Relaxed crystal structures

Bi2Ge2Se5 (P-3m1), relaxed in r2SCAN+rVV10:
{"group": "P-3m1", "cell": {"a": 4.061, "c": 16.313}, "sites": [["Bi", "2c", 0, 0, 0.3151], ["Ge", "2d", "1/3", "2/3", 0.0974], ["Se", "1a", 0, 0, 0], ["Se", "2d", "1/3", "2/3", 0.4128], ["Se", "2d", "1/3", "2/3", 0.8072]]}

Bi2Ge2Se5 (P-3m1), relaxed in HSEsol:
{"group": "P-3m1", "cell": {"a": 4.03, "c": 16.271}, "sites": [["Bi", "2c", 0, 0, 0.3137], ["Ge", "2d", "1/3", "2/3", 0.0971], ["Se", "1a", 0, 0, 0], ["Se", "2d", "1/3", "2/3", 0.4106], ["Se", "2d", "1/3", "2/3", 0.8078]]}

SnGeO4 (I-4), relaxed in r2SCAN+rVV10:
{"group": "I-4", "cell": {"a": 5.336, "c": 7.614}, "sites": [["Sn", "2a", 0, 0, 0], ["Ge", "2c", 0, 0.5, 0.25], ["O", "8g", 0.1586, 0.2715, 0.129]]}

Bi2Ge2S5 (P-3m1), relaxed in r2SCAN+rVV10:
{"group": "P-3m1", "cell": {"a": 3.925, "c": 15.657}, "sites": [["Bi", "2c", 0, 0, 0.3154], ["Ge", "2d", "1/3", "2/3", 0.0971], ["S", "1a", 0, 0, 0], ["S", "2d", "1/3", "2/3", 0.4099], ["S", "2d", "1/3", "2/3", 0.8074]]}

Bi2Ge2S5 (Pnma), relaxed in r2SCAN+rVV10:
{"group": "Pnma", "cell": {"a": 19.44, "b": 3.883, "c": 11.126}, "sites": [["Bi", "4c", 0.6175, 0.25, 0.8662], ["Bi", "4c", 0.7006, 0.75, 0.1688], ["Ge", "4c", 0.5326, 0.25, 0.2047], ["Ge", "4c", 0.5797, 0.75, 0.5086], ["S", "4c", 0.6703, 0.75, 0.7344], ["S", "4c", 0.7274, 0.25, -0.0028], ["S", "4c", 0.5751, 0.75, 0.0711], ["S", "4c", 0.6319, 0.25, 0.316], ["S", "4c", 0.4754, 0.75, 0.3801]]}

SnGe2O6 (C2/c), relaxed in r2SCAN+rVV10:
{"group": "C2/c", "cell": {"a": 9.918, "b": 9.029, "c": 5.562, "beta": 109.45}, "sites": [["Sn", "4e", 0, 0.1017, 0.25], ["Ge", "8f", 0.1964, 0.4121, 0.2377], ["O", "8f", 0.113, 0.0712, 0.6386], ["O", "8f", 0.129, 0.4812, 0.4658], ["O", "8f", 0.1493, 0.2281, 0.1897]]}
